Relaxed structures from a DFT study of an O vacancy near the interface of amorphous HfO2 on amorphous In2O3

They can include metastable forms and reference structures, such as a clean host or a free molecule. Learned potentials proposed many of the starting structures, and made any amorphous part.

A reaction's end (H2Hf40In52O157, charge +2), relaxed in r2SCAN:
251
Lattice="11 0 0 0 11 0 0 0 26.2338" pbc="T T T"
Hf 7.698 8.181 0.204
Hf 5.585 5.491 0.299
O 9.502 7.204 0.277
O 5.808 9.509 0.261
O 10.932 4.597 0.41
In 1.782 5.691 0.523
O 3.88 6.442 0.519
In 9.796 0.261 0.643
O 1.033 0.862 0.567
O 7.69 0.921 0.747
O 2.677 3.695 0.982
O 2.753 9.697 1.118
In 4.281 8.304 1.346
In 5.689 0.373 1.395
In 0.717 2.923 1.396
O 3.744 1.3 1.593
O 6.476 7.215 1.606
O 8.646 9.407 1.642
O 9.866 2.014 1.914
In 10.72 8.35 1.862
In 7.883 2.89 2.022
O 1.49 7.23 2.036
O 5.584 4.617 2.078
In 2.092 0.172 2.453
O 6.074 2.034 2.659
In 4.186 3.092 2.671
O 0.956 4.728 2.879
O 8.175 4.712 3.147
O 0.185 10.182 3.053
O 5.589 10.202 3.237
O 1.307 1.956 3.293
In 7.469 9.253 3.299
In 6.313 6.053 3.429
O 4.288 7.481 3.357
In 10.119 5.376 3.547
In 2.369 6.442 3.715
O 9.993 7.478 3.687
In 10.249 1.478 3.955
O 8.22 2.018 4.085
O 3.498 4.535 4.121
O 7.098 7.65 4.458
O 2.659 10.586 4.503
In 6.315 0.971 4.593
O 4.314 2.024 4.645
In 1.599 3.594 4.607
In 4.232 9.071 4.799
O 10.416 3.476 4.878
O 7.893 10.462 4.933
In 0.771 9.592 5.011
O 2.242 8.062 5.192
In 8.127 3.745 5.288
O 6.323 5.085 5.374
O 1.309 5.611 5.482
In 8.895 7.579 5.56
O 10.702 0.483 5.71
O 9.188 5.558 5.656
In 4.768 3.718 5.812
In 3.204 0.88 6.134
O 5.086 10.697 6.137
O 6.684 2.454 6.232
O 1.841 2.587 6.432
O 10.338 8.883 6.452
O 4.581 7.937 6.623
In 8.973 10.562 6.667
In 10.798 4.838 6.773
In 2.621 6.743 6.881
In 5.966 6.365 7.142
O 7.555 7.923 7.135
O 4.125 5.213 7.183
In 0.325 1.603 7.543
O 4.224 2.327 7.475
O 1.88 10.905 7.615
O 9.818 3.157 7.657
In 5.672 9.387 7.842
In 6.05 1.426 7.942
O 1.502 5.015 8.06
O 7.4 10.765 8.096
O 10.103 0.108 8.408
O 9.84 6.071 8.428
O 1.582 7.718 8.392
In 2.929 3.616 8.481
In 0.425 9.402 8.529
O 7.19 5.192 8.561
In 8.177 7.295 9.043
O 4.712 10.945 9.027
O 5.955 7.727 9.103
O 1.517 2.142 9.344
In 9.042 4.196 9.285
In 0.663 6.187 9.516
In 2.704 0.349 9.61
O 9.637 8.802 9.663
O 6.557 2.239 9.78
O 4.076 4.249 10.037
In 8.631 10.763 10.024
In 6.093 4.306 10.134
O 1.41 9.93 10.425
O 10.731 4.519 10.478
O 9.553 1.508 10.905
O 6.69 10.039 10.905
In 5.524 0.804 10.97
In 0.426 2.651 11.121
O 7.999 4.195 11.146
O 7.963 7.242 11.16
O 3.615 7.307 11.204
In 5.708 7.876 11.168
O 3.554 1.122 11.384
O 0.641 7.029 11.385
O 5.832 5.755 11.687
In 9.793 8.13 11.738
In 2.084 8.535 11.824
O 1.993 4.139 11.897
In 3.747 5.298 11.876
O 8.978 10.046 12.155
In 8.334 2.512 12.333
O 6.643 1.215 12.705
In 0.329 5.275 12.682
In 7.774 5.715 12.696
O 1 1.427 12.798
O 10.314 3.512 12.986
In 3.019 2.336 13.065
O 4.644 3.615 13.065
In 7.12 10.156 13.129
In 10.512 10.972 13.14
O 5.77 8.594 13.153
O 0.223 8.976 13.233
O 9.646 6.598 13.267
O 3.092 8.94 13.579
O 9.226 1.457 13.978
O 7.41 3.733 14.015
O 4.066 5.995 14.114
H 5.952 1.786 14.267
O 1.775 3.644 14.456
O 0.979 6.224 14.475
O 6.79 6.203 14.457
O 3.497 0.884 14.553
Hf 0.194 2.506 14.665
Hf 5.487 4.481 14.653
Hf 4.529 7.986 14.724
In 2.075 10.297 14.735
Hf 10.549 7.653 14.94
H 7.248 10.772 14.863
O 0.376 0.416 15.138
O 8.741 8.638 15.149
O 5.951 1.985 15.252
Hf 8.086 2.29 15.459
Hf 2.521 5.364 15.497
O 9.721 3.523 15.743
O 1.054 8.694 15.752
O 6.058 8.42 15.925
O 3.915 3.871 15.971
O 3.722 9.668 16.081
Hf 4.671 0.468 16.183
O 9.458 6.341 16.278
Hf 7.348 7.011 16.289
O 3.292 7.123 16.274
O 9.055 0.928 16.549
O 0.93 2.33 16.645
O 5.82 5.566 16.58
Hf 8.255 10.046 16.576
O 7.628 3.312 17.232
O 6.284 10.744 17.216
Hf 9.305 4.668 17.343
O 1.788 4.98 17.327
O 10.168 9.769 17.282
Hf 2.287 8.503 17.358
Hf 0.051 0.678 17.484
O 3.633 1.194 17.612
Hf 2.551 3.072 17.682
O 7.967 8.402 17.799
O 1.621 10.417 17.858
Hf 6.125 4.319 18.041
O 0.69 7.446 18.127
O 7.699 5.703 18.274
O 4.426 3.426 18.563
O 10.601 4.451 18.771
O 8.294 10.574 18.829
Hf 10.075 8.579 18.925
O 1.471 1.639 19.008
O 10.026 1.614 19.036
Hf 6.488 9.784 19.038
O 3.204 9.033 19.192
Hf 2.885 0.133 19.417
Hf 1.216 5.811 19.355
O 5.843 7.922 19.393
O 2.12 3.872 19.62
O 3.16 6.244 19.555
O 4.954 10.875 19.795
O 9.059 7.235 19.977
Hf 0.212 2.934 20.148
O 6.071 4.628 20.093
Hf 7.148 6.521 20.255
O 10.485 9.962 20.274
Hf 8.864 0.661 20.432
Hf 4.074 3.694 20.537
Hf 4.011 7.665 20.516
O 7.172 1.873 20.631
O 0.485 7.484 20.587
O 3.63 1.731 20.819
O 7.086 10.267 21.057
O 0.294 4.941 21.156
O 1.929 10.743 21.221
O 8.414 5.171 21.304
O 9.563 2.526 21.358
Hf 5.592 0.822 21.522
O 5.468 6.729 21.541
Hf 0.842 9.111 21.763
Hf 7.432 3.546 21.872
Hf 9.896 6.547 21.853
O 1.072 2.485 21.992
O 3.179 4.763 21.974
O 7.784 7.633 22.028
O 2.766 8.075 22.039
O 5.347 2.911 22.142
O 9.269 0.159 22.377
O 10.003 8.549 22.64
O 4.244 10.935 22.711
Hf 2.461 1.09 22.82
Hf 8.009 9.599 22.877
Hf 1.309 4.464 23.012
O 6.439 4.825 23.217
O 0.664 6.491 23.165
Hf 10.213 1.798 23.293
Hf 6.46 6.85 23.4
O 6.758 0.369 23.526
O 8.201 2.833 23.544
Hf 4.421 4.428 23.617
O 6.138 8.871 23.663
O 0.791 0.604 23.807
O 2.972 2.849 23.803
O 1.153 9.056 23.83
O 9.227 6.3 23.902
O 10.748 3.675 23.996
O 4.542 6.46 23.991
Hf 2.608 7.332 24.013
O 2.475 5.245 24.51
Hf 5.007 10.34 24.536
Hf 10.449 7.904 24.687
O 8.563 9.044 24.787
O 3.118 0.459 24.85
O 3.508 8.934 24.935
O 9.338 1.154 25.034
Hf 7.403 1.791 25.104
In 9.369 4.743 25.301
O 6.903 6.579 25.412
O 4.958 3.891 25.499
O 5.454 1.157 25.591
O 1.247 7.376 25.596
Hf 1.761 10.125 25.557
In 3.514 2.267 25.87
O 7.786 3.647 26.197
O 10.858 9.529 26.229

A reaction's end (H2Hf40In52O157, charge +2), relaxed in r2SCAN:
251
Lattice="11 0 0 0 11 0 0 0 26.2338" pbc="T T T"
Hf 7.702 8.159 0.205
Hf 5.627 5.457 0.315
O 9.511 7.184 0.274
O 5.814 9.484 0.269
O 10.947 4.591 0.411
In 1.804 5.678 0.505
O 3.914 6.411 0.501
O 1.034 0.851 0.574
In 9.8 0.248 0.653
O 7.691 0.913 0.756
O 2.682 3.683 0.993
O 2.756 9.685 1.12
In 4.27 8.278 1.326
In 5.688 0.354 1.4
In 0.719 2.918 1.406
O 3.744 1.285 1.599
O 6.51 7.17 1.606
O 8.652 9.393 1.641
O 9.867 2.007 1.92
In 10.73 8.329 1.86
In 7.88 2.877 2.035
O 1.506 7.211 2.028
O 5.582 4.597 2.102
In 2.09 0.161 2.455
O 6.069 2.018 2.663
In 4.178 3.077 2.684
O 0.947 4.719 2.897
O 0.191 10.161 3.051
O 8.171 4.697 3.168
O 5.599 10.19 3.246
O 1.308 1.948 3.302
O 4.293 7.463 3.343
In 7.483 9.245 3.303
In 6.306 6.043 3.445
In 10.112 5.37 3.572
In 2.362 6.423 3.718
O 9.991 7.474 3.693
In 10.248 1.474 3.961
O 8.216 1.997 4.092
O 3.486 4.525 4.139
O 7.091 7.647 4.465
O 2.665 10.566 4.502
In 6.311 0.957 4.591
In 1.579 3.59 4.627
O 4.312 2.014 4.654
In 4.236 9.05 4.79
O 10.397 3.466 4.89
In 0.772 9.576 5.012
O 7.883 10.438 4.957
O 2.244 8.042 5.187
In 8.126 3.734 5.297
O 6.313 5.075 5.391
O 1.284 5.6 5.503
In 8.882 7.578 5.57
O 10.7 0.469 5.708
O 9.178 5.558 5.67
In 4.75 3.71 5.824
In 3.196 0.867 6.132
O 5.093 10.691 6.142
O 6.673 2.449 6.224
O 1.84 2.565 6.426
O 10.333 8.874 6.459
O 4.588 7.912 6.61
In 8.977 10.562 6.678
In 10.769 4.842 6.816
In 2.615 6.719 6.882
O 4.121 5.196 7.217
In 5.966 6.337 7.17
O 7.549 7.905 7.16
In 0.324 1.608 7.539
O 4.207 2.319 7.491
O 1.867 10.891 7.597
O 9.803 3.141 7.659
In 5.693 9.364 7.811
In 6.042 1.423 7.919
O 1.499 4.981 8.08
O 7.402 10.774 8.125
O 10.115 0.112 8.411
O 1.557 7.684 8.376
In 2.944 3.614 8.537
O 9.823 6.01 8.487
In 0.41 9.374 8.516
O 7.197 5.176 8.603
O 4.689 10.912 9.001
In 8.176 7.251 9.069
O 5.937 7.732 9.114
O 1.508 2.13 9.362
In 9.052 4.048 9.386
In 0.66 6.159 9.534
In 2.672 0.327 9.589
O 9.604 8.826 9.645
O 6.503 2.249 9.764
In 8.653 10.853 10.017
O 4.069 4.253 10.109
In 6.088 4.321 10.172
O 1.411 9.893 10.384
O 10.756 4.496 10.526
O 9.406 1.81 10.671
In 5.453 0.772 10.874
O 6.649 10.068 11.004
In 0.428 2.606 11.162
O 7.966 4.278 11.244
O 7.933 7.348 11.183
In 5.653 7.915 11.163
O 3.582 7.313 11.268
O 3.511 1.108 11.387
O 0.614 7.04 11.379
O 5.808 5.799 11.705
In 9.796 8.221 11.713
O 1.998 4.137 11.932
In 2.055 8.563 11.856
In 3.759 5.305 11.972
O 9.014 10.225 12.1
In 8.437 2.604 12.411
O 6.624 1.3 12.583
In 0.297 5.308 12.676
In 7.703 5.868 12.713
O 0.919 1.394 12.884
O 10.303 3.54 13.008
In 2.948 2.36 13.058
O 4.645 3.551 13.143
H 6.108 1.897 13.156
O 5.865 8.471 13.193
O 0.266 8.963 13.179
In 7.161 10.091 13.168
O 9.607 6.693 13.276
O 3.166 9.049 13.553
In 10.362 10.812 13.577
O 9.183 1.487 14.07
O 7.261 3.448 14.096
O 4.093 5.988 14.186
O 1.683 3.722 14.452
O 0.957 6.305 14.452
O 3.662 1.004 14.569
O 6.881 5.949 14.609
Hf 0.162 2.541 14.696
Hf 5.467 4.307 14.811
Hf 4.514 8.037 14.752
O 9.01 9.232 14.785
In 2.228 10.415 14.775
H 6.904 10.943 14.823
Hf 10.571 7.741 14.927
O 0.492 0.465 15.266
Hf 2.486 5.419 15.506
Hf 8.064 2.368 15.666
O 9.696 3.651 15.695
O 1.121 8.757 15.7
O 6.159 8.346 15.857
O 3.701 3.845 15.996
O 3.818 9.74 16.095
Hf 4.8 0.658 16.235
O 5.994 2.488 16.167
O 9.364 6.521 16.225
O 3.318 7.164 16.294
Hf 7.226 6.828 16.44
Hf 8.268 10.032 16.546
O 9.069 0.89 16.574
O 0.847 2.416 16.708
O 5.762 5.361 16.721
O 10.186 9.739 17.241
O 6.331 10.721 17.234
Hf 9.437 4.778 17.344
O 1.72 5.053 17.337
Hf 2.294 8.544 17.361
Hf 0.069 0.686 17.515
O 8.052 3.293 17.535
O 3.595 1.198 17.61
Hf 2.538 3.123 17.669
O 8.005 8.37 17.709
O 1.621 10.423 17.889
Hf 6.25 4.022 18.06
O 0.696 7.484 18.127
O 7.704 5.669 18.254
O 4.424 3.39 18.57
O 10.629 4.482 18.83
Hf 10.05 8.605 18.92
O 8.36 10.465 18.869
O 1.478 1.643 19.032
O 10.041 1.586 19.076
Hf 6.509 9.767 19.053
O 3.24 9.042 19.185
Hf 2.903 0.15 19.422
Hf 1.232 5.837 19.377
O 5.883 7.901 19.358
O 2.129 3.895 19.623
O 3.177 6.252 19.562
O 4.984 10.888 19.785
O 9.058 7.215 19.947
O 6.128 4.524 20.076
Hf 0.224 2.933 20.164
Hf 7.159 6.456 20.225
O 10.507 9.959 20.29
Hf 8.886 0.638 20.453
Hf 4.087 3.685 20.532
Hf 4.037 7.668 20.507
O 7.185 1.848 20.612
O 0.483 7.476 20.598
O 3.637 1.726 20.831
O 7.09 10.254 21.069
O 0.305 4.939 21.189
O 1.945 10.736 21.227
O 8.428 5.155 21.303
O 9.563 2.519 21.377
Hf 5.603 0.813 21.533
O 5.489 6.679 21.495
Hf 0.854 9.107 21.763
Hf 7.453 3.521 21.865
Hf 9.9 6.542 21.853
O 1.079 2.478 22.004
O 3.185 4.738 21.981
O 7.793 7.614 22.013
O 2.782 8.066 22.026
O 5.366 2.886 22.151
O 9.276 0.147 22.393
O 10.009 8.541 22.643
O 4.253 10.919 22.714
Hf 2.467 1.079 22.828
Hf 8.017 9.576 22.881
Hf 1.315 4.455 23.023
O 6.45 4.809 23.209
O 0.672 6.493 23.18
Hf 10.217 1.793 23.309
Hf 6.465 6.83 23.38
O 6.766 0.356 23.538
O 8.204 2.823 23.557
Hf 4.433 4.412 23.617
O 6.142 8.854 23.65
O 0.797 0.598 23.817
O 2.98 2.837 23.815
O 1.167 9.052 23.825
O 9.238 6.287 23.901
O 4.542 6.453 23.94
O 10.756 3.665 24.011
Hf 2.618 7.324 24.003
O 2.486 5.24 24.518
Hf 5.015 10.323 24.537
Hf 10.462 7.89 24.685
O 8.568 9.026 24.789
O 3.125 0.442 24.853
O 3.52 8.917 24.941
O 9.34 1.149 25.049
Hf 7.403 1.781 25.111
In 9.374 4.738 25.312
O 6.901 6.57 25.396
O 4.97 3.876 25.501
O 5.457 1.137 25.599
O 1.265 7.38 25.599
Hf 1.765 10.11 25.561
In 3.52 2.254 25.876
O 7.775 3.657 26.213
O 10.861 9.516 26.23

A reaction's end (H2Hf40In52O157, charge +2), relaxed in r2SCAN:
251
Lattice="11 0 0 0 11 0 0 0 26.2338" pbc="T T T"
O 10.86 9.525 0.006
Hf 7.703 8.175 0.228
Hf 5.619 5.468 0.335
O 9.508 7.198 0.287
O 5.806 9.492 0.276
O 10.952 4.59 0.414
In 1.801 5.685 0.519
O 3.91 6.424 0.521
O 1.034 0.855 0.578
In 9.798 0.26 0.653
O 7.692 0.921 0.753
O 2.686 3.691 0.995
O 2.759 9.688 1.123
In 5.692 0.358 1.412
In 0.723 2.922 1.419
In 4.278 8.287 1.361
O 3.745 1.289 1.605
O 6.507 7.183 1.625
O 8.648 9.406 1.653
O 9.868 2.008 1.929
In 10.729 8.336 1.876
In 7.884 2.881 2.049
O 1.507 7.217 2.039
O 5.585 4.598 2.112
In 2.095 0.16 2.467
O 6.075 2.016 2.675
In 4.185 3.073 2.698
O 0.954 4.717 2.898
O 0.197 10.159 3.062
O 8.175 4.698 3.17
O 5.599 10.183 3.246
O 1.311 1.945 3.307
In 7.481 9.236 3.318
O 4.294 7.46 3.363
In 6.322 6.034 3.46
In 10.118 5.364 3.58
In 2.366 6.42 3.728
O 9.979 7.468 3.693
In 10.25 1.467 3.97
O 8.219 2 4.104
O 3.491 4.518 4.145
O 7.089 7.642 4.484
O 2.67 10.562 4.506
In 6.317 0.95 4.612
In 1.589 3.583 4.634
O 4.32 2.006 4.662
In 4.243 9.044 4.817
O 10.409 3.461 4.888
In 0.782 9.576 5.025
O 7.898 10.443 4.951
O 2.25 8.037 5.202
In 8.13 3.723 5.323
O 6.323 5.064 5.398
O 1.286 5.595 5.501
In 8.889 7.567 5.583
O 10.707 0.461 5.715
O 9.185 5.546 5.67
In 4.763 3.699 5.837
In 3.209 0.856 6.142
O 5.094 10.672 6.145
O 6.677 2.435 6.249
O 1.844 2.554 6.436
O 10.343 8.862 6.459
O 4.589 7.914 6.64
In 8.985 10.546 6.681
In 10.775 4.819 6.811
In 2.619 6.709 6.892
O 4.122 5.191 7.208
In 5.967 6.338 7.174
O 7.562 7.9 7.171
O 4.216 2.306 7.496
In 0.335 1.581 7.553
O 9.803 3.112 7.64
O 1.888 10.873 7.604
In 5.698 9.367 7.852
In 6.049 1.422 7.967
O 1.5 4.965 8.072
O 7.412 10.771 8.107
O 10.127 0.079 8.417
O 1.559 7.662 8.391
In 2.931 3.587 8.525
O 9.823 5.977 8.477
In 0.427 9.36 8.531
O 7.198 5.164 8.582
O 4.732 10.93 9.039
In 8.183 7.22 9.076
O 5.952 7.707 9.124
O 1.516 2.1 9.37
In 9.053 4.014 9.369
In 0.648 6.132 9.529
In 2.719 0.313 9.599
O 9.622 8.781 9.652
O 6.524 2.269 9.796
In 8.648 10.803 10.014
O 4.077 4.257 10.067
In 6.095 4.34 10.168
O 1.443 9.881 10.387
O 10.759 4.458 10.512
O 9.408 1.763 10.654
O 6.689 10.06 10.93
In 5.52 0.825 10.992
In 0.407 2.56 11.166
O 7.981 4.253 11.208
O 3.611 7.297 11.229
O 7.942 7.274 11.201
In 5.702 7.888 11.179
O 3.538 1.101 11.392
O 0.618 7 11.383
O 5.811 5.77 11.743
In 9.79 8.168 11.723
In 2.07 8.518 11.828
O 1.993 4.096 11.918
In 3.731 5.291 11.903
O 9.037 10.159 12.098
In 8.334 2.534 12.341
O 6.655 1.247 12.719
In 0.295 5.259 12.662
In 7.729 5.762 12.765
O 0.923 1.347 12.883
In 2.977 2.329 13.047
O 10.296 3.495 13.001
O 4.625 3.595 13.106
In 7.148 10.18 13.113
O 5.834 8.571 13.174
O 0.292 8.922 13.189
O 9.612 6.642 13.29
O 3.146 8.938 13.565
In 10.349 10.762 13.571
O 9.199 1.473 14.013
O 7.398 3.768 14.054
O 4.055 5.985 14.141
H 5.951 1.848 14.328
O 3.532 0.909 14.55
O 1.74 3.679 14.452
O 0.96 6.246 14.454
O 6.725 6.19 14.573
Hf 0.206 2.506 14.663
Hf 5.439 4.438 14.7
Hf 4.565 7.983 14.711
In 2.138 10.319 14.698
Hf 10.557 7.682 14.926
O 9.084 9.18 14.856
H 7.076 10.788 14.877
O 0.449 0.434 15.264
O 5.945 2.072 15.308
Hf 8.101 2.353 15.485
Hf 2.49 5.396 15.497
O 9.739 3.584 15.729
O 1.083 8.719 15.719
O 6.123 8.431 15.924
O 3.817 3.852 15.984
O 3.757 9.675 16.074
Hf 4.696 0.474 16.188
O 9.323 6.448 16.221
O 3.311 7.14 16.277
Hf 7.201 6.905 16.45
Hf 8.272 10.078 16.541
O 9.05 0.954 16.561
O 0.92 2.386 16.672
O 5.745 5.449 16.711
O 6.306 10.774 17.242
O 7.737 3.329 17.298
Hf 9.341 4.731 17.319
O 1.763 5.022 17.332
Hf 2.285 8.52 17.346
O 10.185 9.804 17.288
Hf 0.078 0.698 17.506
O 3.639 1.2 17.602
Hf 2.566 3.104 17.657
O 8.033 8.403 17.709
O 1.633 10.425 17.876
O 0.674 7.468 18.109
Hf 6.2 4.237 18.164
O 7.707 5.71 18.317
O 4.457 3.403 18.584
O 10.594 4.484 18.77
Hf 10.062 8.624 18.929
O 8.328 10.527 18.86
O 1.481 1.648 19.022
Hf 6.498 9.797 19.045
O 10.027 1.628 19.053
O 3.239 9.055 19.163
O 5.879 7.916 19.341
Hf 2.898 0.149 19.419
Hf 1.217 5.836 19.353
O 2.131 3.894 19.61
O 3.154 6.278 19.552
O 4.973 10.884 19.813
O 9.027 7.302 19.996
Hf 0.218 2.95 20.149
O 6.074 4.627 20.168
Hf 7.147 6.543 20.31
O 10.499 9.995 20.293
Hf 8.88 0.665 20.447
Hf 4.01 7.701 20.5
O 7.177 1.887 20.625
Hf 4.062 3.68 20.554
O 0.471 7.505 20.578
O 3.632 1.73 20.838
O 7.094 10.269 21.074
O 0.302 4.955 21.153
O 1.946 10.745 21.223
O 8.439 5.175 21.296
O 9.57 2.536 21.373
O 5.469 6.801 21.539
Hf 5.61 0.825 21.551
Hf 0.843 9.127 21.768
Hf 7.442 3.557 21.882
Hf 9.902 6.562 21.859
O 1.085 2.5 21.988
O 3.188 4.769 21.979
O 2.763 8.092 22.022
O 7.792 7.62 22.072
O 5.354 2.902 22.169
O 9.266 0.173 22.394
O 10.003 8.562 22.65
O 4.248 10.94 22.725
Hf 2.464 1.095 22.826
Hf 8.016 9.607 22.897
Hf 1.313 4.471 23.012
O 0.685 6.507 23.147
O 6.432 4.857 23.191
Hf 10.214 1.812 23.307
Hf 6.431 6.876 23.429
O 6.761 0.387 23.535
O 8.198 2.858 23.565
Hf 4.423 4.431 23.628
O 6.139 8.895 23.671
O 0.789 0.614 23.801
O 2.977 2.853 23.811
O 1.155 9.066 23.835
O 9.267 6.298 23.917
O 10.756 3.685 24
O 4.521 6.472 23.97
Hf 2.599 7.34 24.003
O 2.476 5.248 24.514
Hf 5.001 10.345 24.554
Hf 10.452 7.912 24.698
O 8.562 9.043 24.803
O 3.112 0.464 24.86
O 3.508 8.938 24.934
O 9.338 1.169 25.047
Hf 7.401 1.804 25.121
In 9.38 4.747 25.322
O 6.901 6.579 25.418
O 4.976 3.89 25.502
O 5.454 1.153 25.609
O 1.253 7.376 25.597
Hf 1.764 10.123 25.573
In 3.52 2.268 25.884
O 7.78 3.665 26.222

A reaction's end (H2Hf40In52O157, charge +2), relaxed in r2SCAN:
251
Lattice="11 0 0 0 11 0 0 0 26.2338" pbc="T T T"
Hf 7.694 8.163 0.205
Hf 5.622 5.461 0.316
O 9.504 7.189 0.274
O 5.805 9.488 0.27
O 10.94 4.597 0.412
In 1.797 5.683 0.505
O 3.908 6.415 0.5
O 1.025 0.857 0.574
In 9.791 0.254 0.653
O 7.683 0.919 0.757
O 2.674 3.689 0.993
O 2.747 9.691 1.12
In 4.259 8.283 1.325
In 5.68 0.359 1.401
In 0.711 2.924 1.407
O 3.736 1.291 1.6
O 6.505 7.171 1.606
O 8.643 9.399 1.64
O 9.858 2.013 1.921
In 10.723 8.334 1.859
In 7.872 2.883 2.036
O 1.501 7.217 2.027
O 5.574 4.602 2.104
In 2.081 0.167 2.456
O 6.061 2.022 2.664
In 4.17 3.082 2.685
O 0.939 4.725 2.898
O 0.183 10.166 3.051
O 8.163 4.702 3.169
O 5.592 10.196 3.247
O 1.3 1.954 3.302
O 4.285 7.468 3.342
In 7.476 9.251 3.303
In 6.299 6.048 3.446
In 10.104 5.376 3.572
In 2.355 6.428 3.718
O 9.984 7.48 3.693
In 10.24 1.48 3.961
O 8.208 2.002 4.093
O 3.478 4.531 4.14
O 7.083 7.653 4.465
O 2.657 10.572 4.502
In 6.304 0.963 4.592
In 1.571 3.596 4.627
O 4.304 2.019 4.655
In 4.229 9.056 4.789
O 10.389 3.472 4.891
In 0.764 9.582 5.011
O 7.876 10.444 4.958
O 2.236 8.048 5.187
In 8.118 3.74 5.299
O 6.305 5.081 5.392
O 1.276 5.606 5.503
In 8.875 7.584 5.57
O 10.692 0.475 5.708
O 9.17 5.564 5.67
In 4.743 3.716 5.825
In 3.188 0.873 6.133
O 5.085 10.697 6.143
O 6.665 2.455 6.226
O 1.833 2.571 6.427
O 10.326 8.88 6.459
O 4.58 7.918 6.609
In 8.97 10.569 6.679
In 10.761 4.848 6.816
In 2.607 6.725 6.881
O 4.113 5.202 7.217
In 5.958 6.343 7.17
O 7.541 7.911 7.16
In 0.316 1.615 7.539
O 4.199 2.325 7.493
O 1.86 10.898 7.598
O 9.795 3.147 7.659
In 5.685 9.37 7.811
In 6.034 1.429 7.922
O 1.491 4.987 8.08
O 7.395 10.781 8.125
O 10.108 0.118 8.411
O 1.55 7.69 8.376
In 2.936 3.621 8.537
O 9.815 6.016 8.487
In 0.403 9.381 8.516
O 7.189 5.182 8.604
O 4.681 10.917 9.003
In 8.169 7.257 9.069
O 5.929 7.737 9.113
O 1.5 2.137 9.362
In 9.043 4.055 9.387
In 0.652 6.166 9.534
In 2.664 0.334 9.589
O 9.597 8.832 9.644
O 6.494 2.254 9.768
In 8.646 10.859 10.017
O 4.061 4.262 10.109
In 6.079 4.327 10.174
O 1.402 9.901 10.385
O 10.746 4.504 10.527
O 9.398 1.817 10.671
In 5.445 0.776 10.877
O 6.641 10.071 11.005
In 0.42 2.614 11.161
O 7.957 4.284 11.246
O 7.926 7.355 11.183
In 5.645 7.923 11.163
O 3.575 7.322 11.27
O 3.503 1.115 11.388
O 0.606 7.047 11.379
O 5.8 5.807 11.704
In 9.789 8.228 11.712
O 1.989 4.144 11.932
In 2.047 8.571 11.857
In 3.75 5.314 11.973
O 9.008 10.232 12.098
In 8.428 2.61 12.412
O 6.62 1.298 12.585
In 0.288 5.316 12.677
In 7.695 5.877 12.712
O 0.911 1.401 12.883
O 10.294 3.547 13.008
In 2.94 2.367 13.059
O 4.633 3.562 13.142
H 6.112 1.891 13.168
O 5.859 8.476 13.194
O 0.259 8.97 13.18
In 7.157 10.094 13.171
O 9.599 6.701 13.275
O 3.159 9.059 13.553
In 10.357 10.821 13.573
O 9.176 1.494 14.071
O 7.246 3.444 14.096
O 4.085 5.997 14.187
O 1.674 3.729 14.452
O 0.948 6.312 14.453
O 3.655 1.012 14.57
O 6.878 5.949 14.609
Hf 0.153 2.549 14.696
Hf 5.457 4.313 14.811
Hf 4.505 8.046 14.752
O 8.997 9.239 14.78
In 2.221 10.423 14.777
H 6.893 10.951 14.826
Hf 10.562 7.749 14.928
O 0.483 0.472 15.266
Hf 2.478 5.426 15.506
Hf 8.055 2.373 15.668
O 9.685 3.658 15.694
O 1.114 8.765 15.7
O 6.151 8.351 15.856
O 3.692 3.851 15.996
O 3.81 9.747 16.096
Hf 4.792 0.665 16.237
O 5.985 2.495 16.172
O 9.356 6.528 16.225
O 3.309 7.171 16.295
Hf 7.217 6.833 16.44
Hf 8.258 10.037 16.544
O 9.059 0.895 16.576
O 0.837 2.423 16.709
O 5.753 5.368 16.72
O 10.176 9.743 17.237
O 6.323 10.727 17.236
Hf 9.429 4.785 17.344
O 1.711 5.06 17.337
Hf 2.284 8.551 17.362
Hf 0.059 0.692 17.515
O 8.044 3.299 17.536
O 3.586 1.204 17.611
Hf 2.529 3.13 17.669
O 7.996 8.376 17.708
O 1.611 10.43 17.888
Hf 6.241 4.028 18.059
O 0.687 7.49 18.127
O 7.695 5.675 18.253
O 4.415 3.398 18.57
O 10.62 4.488 18.83
Hf 10.039 8.613 18.919
O 8.354 10.467 18.871
O 1.469 1.649 19.032
O 10.033 1.592 19.076
Hf 6.501 9.773 19.054
O 3.23 9.049 19.186
Hf 2.894 0.157 19.422
Hf 1.222 5.844 19.378
O 5.874 7.907 19.357
O 2.12 3.901 19.624
O 3.168 6.259 19.562
O 4.975 10.893 19.786
O 9.049 7.222 19.947
O 6.12 4.529 20.076
Hf 0.215 2.939 20.165
Hf 7.151 6.462 20.224
O 10.5 9.965 20.289
Hf 8.877 0.644 20.454
Hf 4.078 3.691 20.532
Hf 4.028 7.674 20.507
O 7.176 1.854 20.612
O 0.474 7.482 20.598
O 3.629 1.732 20.831
O 7.081 10.261 21.07
O 0.296 4.945 21.19
O 1.937 10.743 21.228
O 8.419 5.162 21.303
O 9.555 2.526 21.378
Hf 5.594 0.819 21.533
O 5.48 6.685 21.494
Hf 0.846 9.113 21.762
Hf 7.444 3.527 21.865
Hf 9.891 6.548 21.853
O 1.07 2.484 22.005
O 3.176 4.744 21.981
O 7.784 7.62 22.013
O 2.774 8.073 22.026
O 5.357 2.892 22.151
O 9.268 0.153 22.394
O 10.001 8.547 22.642
O 4.245 10.926 22.714
Hf 2.458 1.085 22.829
Hf 8.008 9.582 22.882
Hf 1.307 4.461 23.023
O 6.441 4.815 23.209
O 0.664 6.499 23.179
Hf 10.209 1.799 23.31
Hf 6.455 6.837 23.379
O 6.758 0.362 23.54
O 8.194 2.829 23.558
Hf 4.424 4.418 23.617
O 6.133 8.861 23.65
O 0.789 0.605 23.819
O 2.972 2.843 23.815
O 1.159 9.059 23.825
O 9.23 6.292 23.901
O 4.532 6.46 23.938
O 10.747 3.671 24.011
Hf 2.609 7.331 24.002
O 2.478 5.246 24.518
Hf 5.006 10.329 24.538
Hf 10.454 7.896 24.685
O 8.56 9.032 24.79
O 3.117 0.448 24.854
O 3.511 8.923 24.941
O 9.332 1.156 25.05
Hf 7.395 1.787 25.112
In 9.366 4.745 25.313
O 6.892 6.576 25.394
O 4.963 3.881 25.5
O 5.448 1.143 25.601
O 1.257 7.385 25.599
Hf 1.756 10.117 25.56
In 3.512 2.26 25.877
O 7.766 3.664 26.214
O 10.853 9.522 26.23
